Relaxed point defects in In7AlSb8 (F-43m)

Each is one defect in a periodic cell, named by the atoms that it adds and removes. Nearby atoms may have rearranged, and its site needn't be the most stable one. Unless it was free, the lattice is the bulk crystal's, which may come from another functional.

One interstitial Al atom (Al5In28Sb32, charge +1), relaxed in r2SCAN+rVV10:
65
Lattice="0 12.9466 0 -12.9466 0 0 0 0 12.9466" pbc="T T T"
In -0.017 0.01 0.001
In -3.254 3.255 0.006
In -6.495 6.491 0.031
Sb -8.151 1.467 1.418
Sb -1.472 8.145 1.442
Sb -1.63 1.633 1.612
Sb -11.402 4.914 1.56
Sb -8.122 8.12 1.618
Sb -11.33 11.34 1.602
Sb -4.914 11.402 1.563
Sb -4.868 4.869 1.684
In -6.66 3.111 3.081
In -3.117 6.667 3.114
In -9.749 0.011 3.243
In -3.251 0.03 3.23
In -0.022 3.253 3.234
In -9.747 6.494 3.215
In -6.49 9.74 3.218
In -12.937 9.751 3.237
Al -4.838 4.797 4.807
Sb -8.097 11.36 4.844
Sb -11.408 1.582 4.903
Sb -4.878 1.692 4.851
Sb -8.058 4.9 4.864
Sb -1.695 4.865 4.858
Sb -11.362 8.092 4.857
Sb -4.913 8.061 4.892
Sb -1.585 11.398 4.889
In -6.494 0.04 6.478
In -9.729 3.249 6.457
Al -6.472 6.462 6.453
In -0.043 6.488 6.485
In -9.707 9.712 6.458
In -3.245 9.741 6.468
Al -12.914 12.903 6.453
In -3.117 3.115 6.635
Sb -4.887 4.901 8.044
Sb -8.027 8.052 7.998
Sb -11.363 11.365 8.025
Sb -1.448 1.467 8.12
Sb -8.117 1.645 8.097
Sb -11.33 4.885 8.08
Sb -1.644 8.117 8.099
Sb -4.861 11.361 8.084
In -9.721 -0.001 9.694
In -3.254 0.009 9.736
In -6.476 3.242 9.712
In -12.924 3.266 9.725
In -9.691 6.51 9.682
In -3.237 6.495 9.732
In -12.934 9.717 9.695
In -6.49 9.712 9.677
Sb -11.345 1.61 11.32
Sb -8.088 4.885 11.319
Sb -4.885 8.097 11.336
Sb -1.615 11.335 11.316
Sb -8.05 11.366 11.337
Sb -4.92 1.581 11.391
Sb -1.58 4.913 11.381
Sb -11.374 8.04 11.352
In -9.753 3.272 12.895
Al -12.92 6.465 12.898
In -9.722 9.722 12.91
In -3.269 9.755 12.912
Al -6.478 12.903 12.889

One interstitial Al atom (Al5In28Sb32, charge +2, atomic moments summing to 0.5 μB), relaxed in r2SCAN+rVV10:
65
Lattice="0 12.9466 0 -12.9466 0 0 0 0 12.9466" pbc="T T T"
Al -6.474 0 0.015
In -3.244 3.226 0.003
Al -0.006 6.469 0.05
In -9.676 9.743 0.022
In -9.719 3.243 0.055
In -3.232 9.705 0.053
Sb -8.024 1.579 1.575
Sb -1.615 1.569 1.571
Sb -11.366 4.935 1.608
Sb -4.899 4.857 1.571
Sb -8.083 8.092 1.625
Sb -1.54 8.057 1.607
Sb -11.325 11.337 1.627
Sb -4.896 11.397 1.576
In -3.237 0.017 3.241
In -9.734 0.062 3.222
In -12.9 3.152 3.162
In -6.457 3.238 3.24
In -3.319 6.52 3.162
In -6.412 9.684 3.22
In -9.665 6.465 3.274
In -0.009 9.756 3.274
Sb -1.85 4.622 4.633
Sb -8.066 11.352 4.759
Sb -11.373 1.59 4.949
Sb -4.877 1.599 4.873
Sb -7.987 4.922 4.918
Sb -4.884 8.046 4.949
Sb -11.363 8.058 4.926
Sb -1.551 11.435 4.918
In -0.267 6.206 6.173
Al 0.001 0.031 6.493
In -9.669 3.279 6.452
Al -6.445 6.475 6.492
In -9.604 9.817 6.482
In -3.194 9.75 6.451
In -6.496 12.923 6.471
In -3.298 3.178 6.56
Al -11.551 7.866 7.845
Sb -11.378 4.926 8.036
Sb -1.548 8.04 8.035
Sb -8.09 1.626 8.085
Sb -1.534 1.591 8.073
Sb -4.884 4.941 8.074
Sb -8.008 8.055 8.056
Sb -4.845 11.329 8.084
Sb -11.365 11.415 8.056
In -9.682 0.027 9.741
In -3.258 0.041 9.7
In -6.432 3.215 9.699
In -6.449 9.74 9.739
In -0.007 3.284 9.753
In -9.649 6.501 9.792
In -3.192 6.468 9.754
In -12.919 9.77 9.788
Sb -11.318 1.643 11.34
Sb -8.088 4.792 11.327
Sb -4.832 8.104 11.339
Sb -1.679 11.333 11.325
Sb -4.915 1.558 11.401
Sb -1.561 4.915 11.436
Sb -11.38 8.041 11.446
Sb -8.027 11.395 11.391
In -6.499 6.479 12.902
In -12.937 12.918 12.902

One interstitial In atom (Al4In29Sb32, charge +3), relaxed in r2SCAN+rVV10:
65
Lattice="0 12.9466 0 -12.9466 0 0 0 0 12.9466" pbc="T T T"
In -9.695 3.242 0.049
Al -6.483 12.932 0.018
In -3.226 9.722 0.053
Sb -1.505 1.501 1.541
Sb -4.966 4.959 1.544
Sb -8.025 1.558 1.574
Sb -11.359 4.941 1.556
Sb -8.086 8.067 1.586
Sb -1.529 8.056 1.557
Sb -11.35 11.326 1.585
Sb -4.909 11.394 1.577
In -3.313 3.15 3.099
In -9.754 0.034 3.19
In -12.803 3.181 3.198
In -9.68 6.464 3.227
In -3.293 6.616 3.197
In -6.438 9.67 3.193
In -0.007 9.735 3.229
In -6.587 3.275 3.278
In -3.191 12.831 3.28
Sb -8.191 11.231 4.725
Sb -1.68 4.795 4.791
Sb -11.31 8.106 4.803
Sb -11.381 1.514 4.946
Sb -4.958 8.04 4.945
Sb -4.906 1.565 4.969
Sb -8.077 4.928 4.967
Sb -1.54 11.34 4.97
In -9.714 3.197 6.471
In -12.876 6.533 6.458
Al -6.496 6.475 6.509
In -9.723 9.694 6.51
In -3.27 9.699 6.471
In -6.668 12.747 6.471
Al -12.944 12.922 6.512
In -3.244 3.23 6.629
Sb -11.369 4.818 8.042
Sb -1.649 8.039 8.037
Sb -1.537 1.544 8.082
Sb -8.081 1.593 8.079
Sb -4.928 4.937 8.082
Sb -8.038 8.051 8.054
Sb -4.876 11.333 8.078
Sb -11.368 11.377 8.055
In -9.771 6.496 9.637
In -12.923 9.641 9.634
In -3.274 0.031 9.694
In -6.438 3.197 9.694
In -0.001 3.235 9.726
In -3.235 6.471 9.727
In -6.485 9.719 9.727
In -9.698 12.931 9.727
Sb -8.191 4.778 11.201
Sb -1.694 11.221 11.199
Sb -11.301 1.643 11.334
Sb -4.825 8.119 11.335
Sb -4.929 1.541 11.413
Sb -1.523 4.947 11.375
Sb -11.383 8.034 11.363
Sb -8.037 11.379 11.4
In -6.65 6.526 12.7
In -12.89 12.759 12.697
In -3.211 3.255 12.838
Al -12.923 6.493 12.943
In -9.713 9.7 12.93

Sb in place of one In atom (Al4In27Sb33, charge +1, atomic moments summing to 0.5 μB), relaxed in r2SCAN+rVV10:
64
Lattice="0 12.9466 0 -12.9466 0 0 0 0 12.9466" pbc="T T T"
In -9.694 3.252 0.036
In -6.482 6.467 0.012
Al -0.013 6.467 0.007
In -3.248 9.702 0.022
Al -6.479 12.935 0.009
Sb -0.034 12.914 0.03
Sb -8.023 1.571 1.565
Sb -11.377 4.922 1.564
Sb -4.853 4.861 1.624
Sb -1.571 8.036 1.565
Sb -8.087 8.093 1.623
Sb -4.911 11.377 1.569
Sb -1.676 1.725 1.663
Sb -11.224 11.274 1.667
In -6.469 3.241 3.239
In -9.703 6.472 3.238
In -3.245 6.488 3.244
In -6.46 9.7 3.245
In -0.025 9.695 3.245
In -3.249 12.922 3.247
In -9.676 0.052 3.268
In -12.897 3.269 3.266
Sb -11.395 1.553 4.927
Sb -4.862 1.614 4.861
Sb -8.039 4.904 4.901
Sb -1.624 4.86 4.851
Sb -4.924 8.023 4.922
Sb -11.331 8.083 4.86
Sb -8.086 11.323 4.851
Sb -1.571 11.374 4.907
In -9.709 3.238 6.455
In -3.245 3.247 6.466
Al -6.487 6.46 6.481
In -0.013 6.464 6.481
In -9.701 9.701 6.464
In -3.247 9.7 6.457
In -6.483 12.934 6.482
Al -0.013 12.932 6.475
Sb -1.57 1.573 8.016
Sb -4.907 4.909 8.036
Sb -8.038 8.04 8.035
Sb -11.375 11.375 8.016
Sb -8.097 1.627 8.094
Sb -11.32 4.85 8.093
Sb -1.624 8.093 8.084
Sb -4.853 11.323 8.084
In -3.272 0.057 9.671
In -6.464 3.243 9.702
In -0.044 3.252 9.687
In -9.705 6.484 9.702
In -3.244 6.477 9.699
In -12.891 9.674 9.671
In -6.47 9.702 9.699
In -9.693 12.899 9.687
Sb -1.669 11.279 11.218
Sb -11.315 1.629 11.308
Sb -8.096 4.852 11.318
Sb -4.862 8.085 11.33
Sb -4.935 1.557 11.386
Sb -1.569 4.924 11.369
Sb -11.39 8.012 11.387
Sb -8.022 11.376 11.372
In -3.277 3.276 12.886
In -9.676 9.673 12.889

In in place of one Sb atom (Al4In29Sb31, charge -1, atomic moments summing to 0.5 μB), relaxed in r2SCAN+rVV10:
64
Lattice="0 12.9466 0 -12.9466 0 0 0 0 12.9466" pbc="T T T"
In -6.474 6.473 0.027
Al -0.015 6.472 -0.001
In -3.228 9.717 0.013
Sb -8.053 1.546 1.524
Sb -11.398 4.891 1.527
Sb -1.628 1.622 1.614
Sb -4.863 4.818 1.624
Sb -1.577 8.026 1.58
Sb -8.129 8.083 1.625
Sb -11.324 11.32 1.614
Sb -4.92 11.367 1.58
In -9.722 0.022 3.235
In -3.257 0.008 3.23
In -12.924 3.223 3.235
In -6.617 3.293 3.214
In -9.651 6.328 3.216
In -3.266 6.469 3.246
In -12.936 9.689 3.229
In -6.477 9.68 3.246
Sb -4.9 1.666 4.832
Sb -1.597 4.87 4.849
Sb -11.279 8.046 4.832
Sb -8.077 11.349 4.849
Sb -11.391 1.555 4.93
Sb -4.898 8.048 4.941
Sb -1.551 11.395 4.893
In -7.944 4.998 4.995
In -9.637 3.31 6.329
In -3.217 9.729 6.433
Al -12.945 0 6.464
In -6.467 0.028 6.492
In -3.243 3.26 6.458
In -12.918 6.481 6.491
Al -6.448 6.497 6.53
In -9.685 9.703 6.459
Sb -1.568 1.576 8.018
Sb -11.369 11.378 8.019
Sb -8.128 1.643 8.069
Sb -11.304 4.82 8.068
Sb -4.862 4.93 8.079
Sb -8.016 8.083 8.08
Sb -1.616 8.104 8.09
Sb -4.842 11.33 8.089
In -3.23 0.022 9.698
In -6.467 3.231 9.683
In -0.006 3.258 9.685
In -9.714 6.478 9.683
In -3.208 6.482 9.738
In -12.923 9.716 9.699
In -6.462 9.736 9.738
In -9.688 12.939 9.686
Sb -11.342 1.604 11.294
Sb -8.083 4.863 11.318
Sb -1.616 11.33 11.323
Sb -4.921 1.555 11.38
Sb -1.553 4.904 11.385
Sb -11.391 8.023 11.381
Sb -4.853 8.092 11.352
Sb -8.041 11.391 11.384
In -12.942 0.005 12.944
In -9.718 3.227 12.909
In -3.241 3.241 12.915
In -9.706 9.706 12.916
Al -6.471 12.928 12.944

Sb in place of one In atom (Al8In55Sb65, charge +2), relaxed in r2SCAN+rVV10:
128
Lattice="-12.9466 0 12.9466 0 12.9466 12.9466 -12.9466 12.9466 0" pbc="T T T"
Sb -1.65 1.643 1.644
Sb -4.849 4.843 1.626
Sb -8.1 8.092 1.632
Sb -11.3 11.29 1.657
Sb -4.845 1.619 4.846
Sb -1.627 4.84 4.845
Sb -8.033 4.906 4.914
Sb -4.907 8.034 4.908
Sb -11.316 8.089 4.852
Sb -8.094 11.31 4.852
Sb -14.512 11.374 4.944
Sb -11.379 14.509 4.935
Al -6.478 6.481 6.475
In -9.718 9.712 6.493
Al -12.951 12.952 6.497
In -16.182 16.175 6.49
In -12.944 19.417 6.473
Sb -4.916 4.909 8.031
Sb -8.042 8.038 8.044
Sb -11.387 11.382 8.041
Sb -8.102 1.622 8.101
Sb -11.318 4.844 8.097
Sb -14.565 8.089 8.095
Sb -1.633 8.091 8.099
Sb -17.807 11.327 8.09
Sb -4.852 11.313 8.095
Sb -14.518 14.509 8.05
Sb -8.098 14.56 8.096
Sb -11.335 17.797 8.092
In -9.715 6.487 9.716
In -12.942 9.71 9.711
In -6.491 9.714 9.721
In -16.184 12.941 9.712
In -9.714 12.935 9.714
In -19.401 16.175 9.711
In -12.951 16.178 9.714
In -16.181 19.393 9.717
Sb -11.304 1.646 11.297
Sb -8.097 4.844 11.318
Sb -17.801 8.089 11.329
Sb -4.849 8.093 11.319
Sb -14.563 11.326 11.328
Sb -1.656 11.294 11.297
Sb -11.327 14.562 11.327
Sb -8.093 17.798 11.332
Sb -14.512 4.935 11.38
Sb -11.38 8.042 11.38
Sb -20.961 11.379 11.386
Sb -8.043 11.381 11.388
Sb -17.848 14.508 11.379
Sb -4.936 14.511 11.378
Sb -14.51 17.844 11.387
Sb -11.384 20.956 11.383
Al -12.95 6.5 12.946
In -16.182 9.711 12.947
In -9.712 9.71 12.944
In -12.948 12.948 12.947
Al -19.404 12.953 12.946
Al -6.5 12.954 12.95
In -16.182 16.177 12.943
Al -12.955 19.403 12.95
Sb -12.947 25.881 12.948
In -22.631 16.21 13.014
In -9.715 16.18 12.951
In -19.422 19.421 12.953
In -16.216 22.628 13.024
Sb -11.384 4.935 14.507
Sb -14.516 8.044 14.513
Sb -17.854 11.382 14.504
Sb -4.945 11.379 14.512
Sb -20.966 14.512 14.517
Sb -8.052 14.511 14.517
Sb -11.39 17.847 14.506
Sb -14.524 20.954 14.522
Sb -8.096 8.089 14.564
Sb -11.33 11.327 14.562
Sb -14.566 14.563 14.567
Sb -17.806 17.795 14.559
In -16.179 6.485 16.178
In -19.398 9.711 16.175
In -12.949 9.711 16.18
In -16.181 12.935 16.178
In -9.713 12.942 16.184
In -22.631 13.009 16.213
In -25.821 16.204 16.205
In -19.418 16.195 16.198
In -12.941 16.178 16.181
In -6.489 16.174 16.182
In -22.644 19.415 16.196
In -16.205 19.405 16.202
In -9.717 19.391 16.179
In -19.427 22.638 16.2
In -13.022 22.62 16.218
In -16.209 25.811 16.211
Sb -11.332 8.087 17.797
Sb -8.092 11.326 17.805
Sb -14.509 11.38 17.849
Sb -11.38 14.508 17.848
Sb -17.8 14.558 17.796
Sb -14.561 17.795 17.802
Sb -20.981 17.855 17.861
Sb -17.86 20.978 17.858
In -16.177 9.712 19.401
In -6.475 12.943 19.42
In -19.423 12.958 19.421
Al -12.952 12.954 19.398
In -22.645 16.195 19.423
In -16.204 16.198 19.414
In -9.712 16.174 19.402
Al -19.43 19.427 19.422
In -12.957 19.418 19.422
In -22.65 22.641 19.416
In -16.202 22.637 19.427
Sb -11.391 11.38 20.954
Sb -14.522 14.515 20.959
Sb -17.866 17.859 20.975
Sb -20.992 20.983 20.988
In -16.213 13.013 22.63
In -19.423 16.197 22.641
In -13.019 16.211 22.627
In -22.649 19.412 22.646
In -16.201 19.417 22.641
In -25.827 22.626 22.63
In -19.42 22.642 22.645
In -22.633 25.815 22.628
In -16.21 16.208 25.819
In -22.633 22.626 25.826
In -19.423 19.419 25.887

Sb in place of one Al atom (Al7In56Sb65, charge +2), relaxed in r2SCAN+rVV10:
128
Lattice="-12.9466 0 12.9466 0 12.9466 12.9466 -12.9466 12.9466 0" pbc="T T T"
In -0.001 0 0
In -3.239 3.237 0.006
In -6.475 6.473 0.037
In -9.704 9.703 0.001
Sb -1.618 1.615 1.62
Sb -4.855 4.847 1.63
Sb -8.098 8.091 1.634
Sb -11.328 11.326 1.613
In -3.242 6.48 3.243
In -12.939 9.706 3.239
In -16.186 12.944 3.239
In -9.706 12.936 3.242
In -12.947 16.183 3.24
Sb -4.851 1.624 4.851
Sb -1.628 4.845 4.853
Sb -8.033 4.91 4.916
Sb -4.909 8.033 4.911
Sb -11.317 8.089 4.851
Sb -8.094 11.311 4.855
Sb -14.498 11.39 4.895
Sb -11.386 14.501 4.891
In -6.473 0.028 6.473
In -12.917 6.472 6.475
Al -6.478 6.481 6.476
In -0.034 6.471 6.474
In -9.711 9.704 6.49
In -16.127 9.759 6.524
In -6.476 12.91 6.477
Al -12.948 12.956 6.482
In -9.757 16.13 6.533
In -16.19 16.184 6.49
Sb -4.916 4.912 8.029
Sb -8.042 8.037 8.042
Sb -11.388 11.38 8.03
Sb -14.518 14.512 8.039
Sb -8.094 1.623 8.096
Sb -11.318 4.848 8.093
Sb -14.536 8.088 8.094
Sb -1.63 8.089 8.098
Sb -4.854 11.311 8.095
Sb -17.8 11.353 8.087
Sb -8.094 14.526 8.097
Sb -11.362 17.797 8.089
In -12.939 3.236 9.708
In -9.706 6.48 9.708
In -12.924 9.721 9.722
In -6.488 9.703 9.712
In -9.727 12.912 9.727
In -3.241 12.935 9.709
In -16.171 12.96 9.723
In -19.401 16.183 9.704
In -12.97 16.167 9.727
In -16.186 19.393 9.707
In -12.945 22.65 9.705
In -16.131 6.524 9.764
In -19.359 9.754 9.759
In -6.533 16.131 9.763
In -9.755 19.358 9.755
Sb -11.325 1.611 11.326
Sb -8.09 4.847 11.318
Sb -4.848 8.089 11.316
Sb -14.562 11.325 11.331
Sb -1.613 11.324 11.329
Sb -11.328 14.561 11.328
Sb -14.496 4.888 11.396
Sb -11.377 8.033 11.377
Sb -17.8 8.085 11.362
Sb -20.993 11.384 11.389
Sb -8.031 11.378 11.387
Sb -17.854 14.51 11.377
Sb -4.889 14.501 11.39
Sb -8.091 17.799 11.365
Sb -14.508 17.857 11.387
Sb -11.38 20.996 11.381
In -9.705 3.236 12.94
Al -12.948 6.492 12.948
In -6.473 6.473 12.916
In -9.723 9.72 12.925
In -3.239 9.705 12.941
In -12.949 12.947 12.949
Al -19.412 12.951 12.944
Al -6.487 12.956 12.947
In -16.169 16.168 12.925
Al -12.945 19.424 12.943
In -16.172 9.722 12.969
In -9.73 16.169 12.972
Sb -11.394 4.889 14.496
Sb -14.519 8.033 14.519
Sb -8.093 8.088 14.533
Sb -17.863 11.38 14.508
Sb -4.896 11.391 14.496
Sb -21.003 14.499 14.504
Sb -8.041 14.513 14.517
Sb -17.803 17.799 14.533
Sb -11.39 17.859 14.509
Sb -14.504 21 14.505
Sb -11.332 11.326 14.562
Sb -14.567 14.561 14.568
In -9.758 6.522 16.131
In -6.527 9.761 16.126
In -19.36 16.126 16.134
In -16.126 19.36 16.128
In -19.402 9.703 16.187
In -12.967 9.72 16.172
In -16.17 12.915 16.172
In -9.725 12.962 16.171
In -12.925 16.169 16.172
In -6.489 16.184 16.19
In -9.709 19.394 16.187
Sb -17.754 21.084 17.749
Sb -11.359 8.083 17.798
Sb -8.088 11.355 17.799
Sb -17.802 14.525 17.805
Sb -21.084 17.751 17.752
Sb -14.535 17.797 17.807
Sb -14.509 11.376 17.863
Sb -11.377 14.511 17.856
In -16.185 9.702 19.407
In -9.758 9.754 19.357
Al -12.947 12.951 19.41
In -16.135 16.127 19.367
In -9.704 16.183 19.405
Sb -19.411 19.411 19.415
Sb -11.389 11.385 20.991
Sb -14.503 14.497 21.006
Sb -17.752 17.75 21.091
Sb -21.076 21.079 21.075
In -22.651 25.886 22.651

One interstitial In atom (Al8In57Sb64, charge +2, atomic moments summing to 0.6 μB), relaxed in r2SCAN+rVV10:
129
Lattice="-12.9466 0 12.9466 0 12.9466 12.9466 -12.9466 12.9466 0" pbc="T T T"
Sb -1.637 1.603 1.606
Sb -4.872 4.838 1.6
Sb -8.109 8.068 1.595
Sb -11.35 11.311 1.591
In -0.014 3.222 3.22
In -3.251 6.45 3.222
In -6.474 9.665 3.217
In -9.754 12.937 3.224
Sb -4.866 1.602 4.833
Sb -1.627 4.841 4.842
Sb -11.333 8.082 4.802
Sb -8.134 11.278 4.804
Sb -8.038 4.891 4.893
Sb -4.919 8.01 4.889
Sb -14.525 11.38 4.893
Sb -11.406 14.498 4.89
In -3.252 3.224 6.452
Al -6.494 6.468 6.456
In -0.013 6.459 6.457
In -12.871 6.556 6.55
In -9.741 9.684 6.468
In -3.251 9.665 6.451
Al -12.967 12.941 6.457
In -9.748 16.163 6.452
In -6.616 12.807 6.56
Sb -4.927 4.894 8.001
Sb -8.064 8.021 8.02
Sb -11.408 11.365 8.009
Sb -14.534 14.501 8.014
Sb -8.106 1.589 8.075
Sb -11.338 4.801 8.081
Sb -14.617 8.083 8.088
Sb -1.624 8.073 8.084
Sb -17.828 11.314 8.07
Sb -4.849 11.291 8.086
Sb -8.129 14.563 8.092
Sb -11.344 17.791 8.078
In -6.47 3.22 9.663
In -3.253 6.436 9.668
In -9.738 6.468 9.682
In -12.946 9.684 9.678
In -6.513 9.695 9.688
In -0.002 9.694 9.698
In -16.199 12.94 9.668
In -9.729 12.901 9.686
In -3.262 12.934 9.717
In -12.972 16.165 9.672
In -6.478 16.156 9.709
In -9.723 19.406 9.699
Sb -11.34 1.589 11.317
Sb -8.134 4.799 11.282
Sb -17.824 8.073 11.316
Sb -4.845 8.091 11.282
Sb -14.612 11.28 11.281
Sb -1.63 11.307 11.312
Sb -17.887 14.476 11.342
Sb -11.325 14.564 11.284
Sb -8.107 17.779 11.309
Sb -14.496 17.865 11.346
Sb -14.525 4.892 11.384
Sb -11.399 8.019 11.358
Sb -20.993 11.367 11.375
Sb -8.052 11.366 11.366
Sb -4.922 14.495 11.374
Sb -11.386 20.973 11.364
In -6.617 6.573 12.797
In -12.855 12.808 12.798
In -16.193 16.173 12.813
In -9.751 3.223 12.949
Al -12.966 6.469 12.931
In -16.201 9.674 12.947
In -9.728 9.694 12.905
In -3.263 9.716 12.938
Al -19.443 12.939 12.932
Al -6.495 12.938 12.926
In -0.028 12.934 12.934
In -9.709 16.157 12.937
In -3.253 16.166 12.931
Al -12.955 19.427 12.926
In -6.491 19.394 12.929
In -9.72 22.644 12.926
Sb -11.415 4.895 14.491
Sb -14.533 8.015 14.502
Sb -17.895 11.35 14.475
Sb -4.93 11.38 14.486
Sb -21.029 14.479 14.487
Sb -14.51 14.472 14.477
Sb -8.048 14.495 14.496
Sb -17.902 17.864 14.47
Sb -11.38 17.857 14.464
Sb -14.516 20.998 14.477
Sb -8.131 8.09 14.571
Sb -11.333 11.291 14.567
In -16.22 16.142 16.137
In -9.749 6.439 16.164
In -12.969 9.67 16.167
In -6.477 9.716 16.154
In -16.192 12.805 16.183
In -9.705 12.933 16.157
In -3.254 12.924 16.164
In -19.557 16.176 16.183
In -12.843 16.154 16.159
In -6.488 16.166 16.165
In -9.703 19.38 16.164
In -16.212 19.517 16.161
In -12.976 22.665 16.169
Sb -11.335 8.076 17.792
Sb -8.105 11.308 17.786
Sb -14.53 17.837 17.835
Sb -14.491 11.337 17.877
Sb -17.888 14.481 17.858
Sb -11.366 14.467 17.859
Sb -21.026 17.87 17.876
Sb -17.893 21 17.858
In -9.721 9.697 19.414
Al -12.949 12.932 19.424
In -6.486 12.935 19.391
In -9.696 16.166 19.39
Al -19.445 19.429 19.42
In -16.196 22.668 19.39
In -16.204 16.163 19.525
Sb -11.391 11.363 20.975
Sb -14.508 14.474 21.006
Sb -17.898 17.864 20.992
Sb -21.006 20.979 20.985
In -19.439 22.646 22.648
In -22.665 25.863 22.647
In -12.97 16.168 22.675
In -16.2 19.387 22.67

One Sb vacancy (Al8In56Sb63, charge +3), relaxed in r2SCAN+rVV10:
127
Lattice="-12.9466 0 12.9466 0 12.9466 12.9466 -12.9466 12.9466 0" pbc="T T T"
Sb -1.616 1.614 1.622
Sb -4.86 4.845 1.616
Sb -8.101 8.087 1.623
Sb -11.335 11.329 1.615
In -3.262 6.443 3.268
In -6.495 9.685 3.267
Sb -4.855 1.614 4.847
Sb -11.329 8.086 4.848
Sb -8.034 4.91 4.915
Sb -1.592 4.851 4.86
Sb -4.906 8.037 4.916
Sb -14.502 11.391 4.873
Sb -8.091 11.351 4.857
Sb -11.37 14.514 4.904
Al -12.957 12.948 6.423
In -3.263 3.263 6.451
Al -6.482 6.478 6.472
In -0.004 6.485 6.487
In -9.686 9.686 6.452
In -3.249 9.696 6.491
In -6.462 12.946 6.486
Sb -4.915 4.915 8.033
Sb -8.038 8.04 8.045
Sb -11.345 11.439 8.007
Sb -14.459 14.559 8.016
Sb -8.102 1.615 8.095
Sb -11.334 4.846 8.091
Sb -14.635 8.061 8.065
Sb -1.616 8.093 8.102
Sb -17.836 11.256 8.059
Sb -4.854 11.329 8.097
Sb -8.083 14.575 8.087
Sb -11.315 17.807 8.08
In -12.623 9.4 9.404
In -16.49 13.26 9.401
In -6.492 3.261 9.687
In -9.684 6.446 9.691
In -3.251 6.479 9.699
In -6.462 9.698 9.703
In -9.631 12.918 9.719
In -3.233 12.947 9.719
In -12.966 16.266 9.723
In -9.719 19.434 9.719
Sb -11.328 1.614 11.333
Sb -17.833 8.057 11.26
Sb -4.848 8.094 11.332
Sb -1.617 11.327 11.331
Sb -11.295 14.597 11.253
Sb -8.092 17.797 11.311
Sb -14.499 4.868 11.398
Sb -8.086 4.852 11.354
Sb -11.336 8.01 11.443
Sb -21.024 11.391 11.395
Sb -7.986 11.381 11.391
Sb -4.902 14.507 11.382
Sb -17.876 14.553 11.437
Sb -14.507 17.91 11.388
Sb -11.381 20.988 11.382
Al -12.956 6.43 12.945
In -6.462 6.486 12.946
In -9.631 9.716 12.932
Al -19.47 12.943 12.94
In -0.005 12.946 12.945
In -16.168 16.259 12.927
Al -6.458 12.968 12.962
In -22.663 16.174 12.955
In -9.691 16.202 12.973
In -3.244 16.163 12.952
Al -12.937 19.449 12.963
In -6.497 19.398 12.966
In -9.726 22.647 12.954
In -16.179 22.662 12.954
In -16.493 9.395 13.27
In -12.633 13.259 13.257
Sb -11.378 4.903 14.514
Sb -4.91 11.381 14.504
Sb -20.988 14.516 14.52
Sb -8.042 14.511 14.518
Sb -11.389 17.856 14.506
Sb -14.517 20.991 14.515
Sb -14.458 8.009 14.566
Sb -8.083 8.077 14.585
Sb -11.3 11.251 14.597
Sb -17.886 11.434 14.552
Sb -14.635 14.595 14.6
Sb -17.812 17.805 14.575
In -22.665 12.948 16.172
In -3.247 12.942 16.166
In -9.692 12.964 16.207
In -25.881 16.173 16.176
In -19.43 16.182 16.189
In -12.92 16.202 16.205
In -6.491 16.187 16.192
In -22.653 19.396 16.188
In -16.178 19.432 16.176
In -9.708 19.394 16.189
In -12.943 22.647 16.171
In -19.397 22.661 16.176
In -12.965 9.716 16.268
In -16.172 12.916 16.262
Sb -11.309 8.076 17.812
Sb -8.089 11.305 17.805
Sb -17.806 14.572 17.809
Sb -14.581 17.798 17.802
Sb -17.858 20.976 17.848
Sb -14.506 11.38 17.915
Sb -11.381 14.508 17.859
Sb -20.974 17.856 17.864
In -16.167 22.669 19.337
Al -12.939 12.967 19.445
In -6.496 12.967 19.402
In -22.65 16.182 19.407
In -16.179 16.175 19.439
In -9.706 16.187 19.405
Al -19.419 19.429 19.426
In -12.933 19.4 19.402
In -22.665 22.663 19.441
Sb -11.391 11.38 20.986
Sb -14.519 14.51 20.997
Sb -17.865 17.848 20.974
Sb -20.996 20.979 20.985
In -9.73 12.943 22.649
In -19.397 16.175 22.662
In -12.944 16.164 22.653
In -16.168 19.328 22.673
In -25.886 22.661 22.664
In -19.505 22.671 22.677
